Relaxed point defects in PtAs (P-3m1)

Each is one defect in a periodic cell, named by the atoms that it adds and removes. Nearby atoms may have rearranged, and its site needn't be the most stable one. Unless it was free, the lattice is the bulk crystal's, which may come from another functional.

One interstitial C atom (As36CPt36), relaxed in PBEsol with the lattice free:
73
Lattice="-5.7603 -9.9772 0 -5.7603 9.9772 0 0 -26.6059 -12.0697" pbc="T T T"
Pt -7.684 -31.044 -11.267
Pt -3.841 -30.985 -11.276
Pt -5.711 -27.745 -11.276
Pt -1.97 -27.745 -11.276
C -9.601 -25.5 -11.252
Pt -3.841 -24.388 -11.267
Pt -5.758 -21.067 -11.267
Pt -5.637 -34.44 -11.199
Pt -9.601 -27.574 -11.199
Pt -7.805 -24.463 -11.199
As -5.802 -23.306 -10.371
As -1.88 -23.306 -10.371
As -3.841 -19.91 -10.371
As -5.785 -29.948 -10.297
As -3.841 -26.58 -10.297
As -7.656 -19.971 -10.297
As -7.53 -26.696 -10.182
As -9.601 -23.108 -10.182
As -5.912 -16.718 -10.182
As -5.759 -23.281 -7.839
As -7.679 -19.958 -7.788
As -3.841 -19.959 -7.839
As -9.601 -16.629 -7.788
As -7.683 -13.304 -7.839
As -5.762 -9.98 -7.788
As -5.77 -16.636 -7.702
As -1.911 -16.636 -7.702
As -3.841 -13.294 -7.702
Pt -9.601 -12.197 -6.89
Pt -3.841 -8.871 -6.854
Pt -5.746 -18.876 -6.832
Pt -7.698 -15.496 -6.832
Pt -3.841 -15.522 -6.812
Pt -5.792 -12.196 -6.832
Pt -1.889 -12.196 -6.832
Pt -7.696 -8.899 -6.832
Pt -5.744 -5.518 -6.832
Pt -5.725 -21.086 -5.224
Pt -7.666 -17.731 -5.246
Pt -3.841 -17.741 -5.211
Pt -9.601 -14.372 -5.224
Pt -5.762 -14.413 -5.211
Pt -1.919 -14.413 -5.211
Pt -7.717 -11.109 -5.224
Pt -3.841 -11.105 -5.246
Pt -5.776 -7.754 -5.246
As -5.758 -16.629 -4.26
As -7.674 -13.309 -4.253
As -3.841 -13.309 -4.26
As -9.601 -9.971 -4.253
As -5.776 -9.988 -4.347
As -1.906 -9.988 -4.347
As -7.684 -6.652 -4.26
As -3.841 -6.637 -4.347
As -5.768 -3.332 -4.253
As -5.838 -10.024 -1.862
As -3.841 -6.565 -1.862
As -7.604 -0.047 -1.862
As -7.682 -6.653 -1.754
As -9.601 -3.329 -1.754
As -5.76 3.324 -1.754
As -5.794 -3.347 -1.723
As -1.887 -3.347 -1.723
As -3.841 0.036 -1.723
Pt -3.841 -8.871 -1.113
Pt -3.841 -2.219 -0.865
Pt -5.755 -5.579 -0.78
Pt -7.707 -2.197 -0.78
Pt -5.793 1.118 -0.78
Pt -1.889 1.118 -0.78
Pt -7.687 4.399 -0.78
Pt -3.841 4.432 -0.804
Pt -5.735 7.78 -0.78
